Relaxed structures: P-6m2 MoC(10-10) on C2/c MgGeO3(110)

8 cells of MoC(10-10) on 2 of MgGeO3(110), with [1-216] along [1-10]; the film is strained by +3.3% and −1.9% in the plane and −0.5% along its normal. The learned potential PET-MAD placed the film on the substrate, for up to three pairs of terminations. DFT then relaxed up to 6 Å on each side of the interface, with the rest of the substrate held and the rest of the film rigid, and the same atoms of each slab alone.

The interface (40 C, 24 Ge, 24 Mg, 40 Mo and 72 O atoms), relaxed in r2SCAN+rVV10:
200
Lattice="-0.8669 6.4606 0 -10.2907 0 0 0 0 44.8" pbc="T T F"
O -6.721 6.324 6.726
O -1.575 6.324 6.726
Mg -6.556 1.532 7.385
Mg -1.411 1.532 7.385
O -7.309 3.426 7.357
O -2.164 3.426 7.357
Ge -6.634 4.982 7.75
Ge -1.489 4.982 7.75
O -8.276 1.024 8.086
O -3.131 1.024 8.086
O -10.055 4.701 8.335
O -4.91 4.701 8.335
Mg -8.936 2.863 8.514
Mg -3.791 2.863 8.514
O -5.538 1.97 9.02
O -0.392 1.97 9.02
Ge -9.213 6.108 9.111
Ge -4.068 6.108 9.111
O -7.523 5.46 9.311
O -2.378 5.46 9.311
O -7.995 2.823 10.327
O -2.849 2.823 10.327
Ge -6.302 2.24 10.523
Ge -1.157 2.24 10.523
O -9.927 6.398 10.646
O -4.782 6.398 10.646
O -10.58 3.661 11.202
O -5.435 3.661 11.202
Mg -6.479 5.563 11.269
Mg -1.334 5.563 11.269
O -6.404 0.991 11.721
O -1.259 0.991 11.721
Ge -8.893 3.405 11.773
Ge -3.748 3.405 11.773
O -8.14 4.865 12.184
O -2.995 4.865 12.184
Mg -8.165 0.201 12.48
Mg -3.02 0.201 12.48
O -8.985 2.096 12.907
O -3.839 2.096 12.907
O -10.786 5.879 13.233
O -5.641 5.879 13.233
Mg -5.593 1.313 13.66
Mg -0.447 1.313 13.66
O -6.485 3.11 13.957
O -1.339 3.11 13.957
O -7.346 0.516 14.397
O -2.201 0.516 14.397
Ge -10.88 4.582 14.392
Ge -5.735 4.582 14.392
Mg -8.165 2.398 14.81
Mg -3.02 2.398 14.81
O -9.178 4.308 14.948
O -4.033 4.308 14.948
O -9.846 1.504 15.47
O -4.701 1.504 15.47
Ge -8.307 5.743 15.624
Ge -3.162 5.743 15.624
O -6.605 5.173 15.864
O -1.46 5.173 15.864
O -7.153 2.424 16.725
O -2.007 2.424 16.725
Ge -5.451 1.853 16.965
Ge -0.305 1.853 16.965
O -9.057 6.092 17.119
O -3.912 6.092 17.119
O -9.726 3.288 17.642
O -4.58 3.288 17.642
Mg -10.738 5.199 17.78
Mg -5.593 5.199 17.78
O -5.545 0.62 18.192
O -0.4 0.62 18.192
Ge -8.024 3.015 18.197
Ge -2.878 3.015 18.197
O -7.274 4.487 18.633
O -2.128 4.487 18.633
Mg -8.165 6.283 18.93
Mg -3.02 6.283 18.93
O -8.118 1.718 19.356
O -2.972 1.718 19.356
O -9.919 5.5 19.683
O -4.774 5.5 19.683
Mg -9.871 0.935 20.109
Mg -4.726 0.935 20.109
O -5.633 2.728 20.372
O -0.474 2.73 20.399
Ge -10.008 4.196 20.829
Ge -4.87 4.186 20.811
O -6.493 0.145 20.895
O -1.334 0.133 20.874
Mg -7.306 2.037 21.282
Mg -2.144 2.022 21.287
O -3.181 3.941 21.412
O -8.327 3.952 21.439
O -8.997 1.179 21.947
O -3.844 1.192 21.894
Ge -7.442 5.377 22.123
Ge -2.288 5.356 22.092
O -10.888 4.761 22.29
O -5.753 4.759 22.268
O -6.325 2.082 23.204
O -1.167 1.971 23.292
Ge -4.605 1.491 23.394
Ge -9.723 1.441 23.475
O -3.019 5.672 23.607
O -8.157 5.651 23.662
O -3.752 2.908 24.131
Mg -4.741 4.826 24.069
O -8.862 2.872 24.222
Mg -9.885 4.772 24.157
O -4.665 0.149 24.429
O -9.773 0.129 24.569
Ge -2.078 2.615 24.737
Ge -7.129 2.759 24.678
O -1.253 4.075 24.999
O -6.288 4.173 25.102
Mg -2.02 5.912 25.352
Mg -7.09 5.973 25.428
O -2.242 1.218 25.86
O -6.743 1.567 25.928
C -2.604 1.327 27.331
C -6.654 2.039 27.353
C -8.274 4.573 27.365
C -4.257 3.717 27.477
C -1.937 5.411 27.502
C -5.892 6.183 27.47
C -8.981 0.547 27.62
C -10.617 2.928 27.582
Mo -4.637 1.707 28.086
Mo -8.642 2.541 28.138
Mo -2.287 3.354 28.142
Mo -6.258 4.139 28.06
Mo -10.232 4.959 28.137
Mo -3.905 5.739 28.122
Mo -7.014 0.07 28.175
Mo -0.657 0.917 28.192
C -3.844 0.518 29.785
C -7.817 1.331 29.828
C -1.5 2.14 29.828
C -5.47 2.94 29.766
C -9.43 3.754 29.821
C -3.112 4.554 29.821
C -7.07 5.353 29.802
C -11.038 6.178 29.844
Mo -1.871 0.111 30.645
Mo -5.826 0.922 30.631
Mo -3.482 2.533 30.628
Mo -7.439 3.345 30.629
Mo -1.122 4.153 30.648
Mo -5.092 4.955 30.625
Mo -9.053 5.764 30.649
Mo -9.798 1.733 30.655
C -8.994 0.518 32.309
C -2.67 1.325 32.309
C -6.638 2.133 32.309
C -10.605 2.94 32.309
C -4.282 3.748 32.309
C -8.249 4.555 32.309
C -1.926 5.363 32.309
C -5.893 6.171 32.309
Mo -7.012 0.115 33.147
Mo -0.689 0.922 33.147
Mo -4.656 1.73 33.147
Mo -8.624 2.538 33.147
Mo -2.3 3.345 33.147
Mo -6.268 4.153 33.147
Mo -10.235 4.96 33.147
Mo -3.912 5.768 33.147
C -3.852 0.52 34.819
C -7.819 1.327 34.819
C -1.496 2.135 34.819
C -5.463 2.942 34.819
C -9.43 3.75 34.819
C -3.107 4.558 34.819
C -7.074 5.365 34.819
C -11.042 6.173 34.819
Mo -1.868 0.117 35.655
Mo -5.836 0.924 35.655
Mo -9.803 1.732 35.655
Mo -3.48 2.54 35.655
Mo -7.447 3.347 35.655
Mo -1.124 4.155 35.655
Mo -5.091 4.962 35.655
Mo -9.059 5.77 35.655
C -8.998 0.519 37.399
C -2.675 1.327 37.399
C -6.642 2.135 37.399
C -10.61 2.942 37.399
C -4.287 3.75 37.399
C -8.254 4.557 37.399
C -1.931 5.365 37.399
C -5.898 6.172 37.399
Mo -7.015 0.117 38.071
Mo -0.691 0.924 38.071
Mo -4.659 1.732 38.071
Mo -8.626 2.54 38.071
Mo -2.303 3.347 38.071
Mo -6.27 4.155 38.071
Mo -10.237 4.962 38.071
Mo -3.914 5.77 38.071

The strained slab of P-6m2 MoC(10-10) alone (40 C and 40 Mo atoms), relaxed in r2SCAN+rVV10:
80
Lattice="-0.8669 6.4606 0 -10.2907 0 0 0 0 24" pbc="T T F"
C -8.985 0.528 6.713
C -2.662 1.336 6.713
C -6.629 2.143 6.712
C -10.597 2.95 6.713
C -4.274 3.758 6.712
C -8.241 4.566 6.712
C -1.917 5.373 6.713
C -5.885 6.181 6.712
Mo -7.002 0.125 7.281
Mo -0.679 0.933 7.282
Mo -4.648 1.743 7.282
Mo -8.613 2.548 7.281
Mo -2.29 3.356 7.282
Mo -6.258 4.165 7.282
Mo -10.225 4.971 7.282
Mo -3.902 5.78 7.282
C -3.839 0.527 8.989
C -7.807 1.335 8.989
C -1.484 2.143 8.989
C -5.451 2.95 8.989
C -9.418 3.758 8.989
C -3.095 4.565 8.989
C -7.062 5.373 8.988
C -11.029 6.18 8.989
Mo -1.855 0.122 9.807
Mo -5.823 0.93 9.806
Mo -9.79 1.738 9.806
Mo -3.466 2.545 9.807
Mo -7.434 3.353 9.806
Mo -1.111 4.16 9.806
Mo -5.078 4.968 9.806
Mo -9.046 5.776 9.806
C -8.983 0.526 11.475
C -2.66 1.333 11.475
C -6.627 2.141 11.475
C -10.595 2.949 11.475
C -4.271 3.756 11.475
C -8.239 4.564 11.475
C -1.915 5.371 11.475
C -5.883 6.179 11.475
Mo -7.002 0.123 12.313
Mo -0.678 0.931 12.313
Mo -4.646 1.738 12.313
Mo -8.613 2.546 12.313
Mo -2.29 3.353 12.313
Mo -6.257 4.161 12.313
Mo -10.225 4.968 12.313
Mo -3.901 5.776 12.313
C -3.841 0.528 13.986
C -7.808 1.336 13.986
C -1.485 2.143 13.986
C -5.452 2.951 13.986
C -9.42 3.758 13.986
C -3.096 4.566 13.986
C -7.064 5.373 13.986
C -11.031 6.181 13.986
Mo -1.858 0.125 14.822
Mo -5.825 0.933 14.822
Mo -9.793 1.74 14.822
Mo -3.469 2.548 14.822
Mo -7.437 3.356 14.822
Mo -1.113 4.163 14.822
Mo -5.081 4.971 14.822
Mo -9.048 5.778 14.822
C -8.988 0.528 16.565
C -2.665 1.335 16.565
C -6.632 2.143 16.565
C -10.599 2.95 16.565
C -4.276 3.758 16.565
C -8.243 4.566 16.565
C -1.92 5.373 16.565
C -5.888 6.181 16.565
Mo -7.004 0.125 17.237
Mo -0.681 0.933 17.237
Mo -4.648 1.74 17.237
Mo -8.616 2.548 17.237
Mo -2.292 3.356 17.237
Mo -6.26 4.163 17.237
Mo -10.227 4.971 17.237
Mo -3.904 5.778 17.237
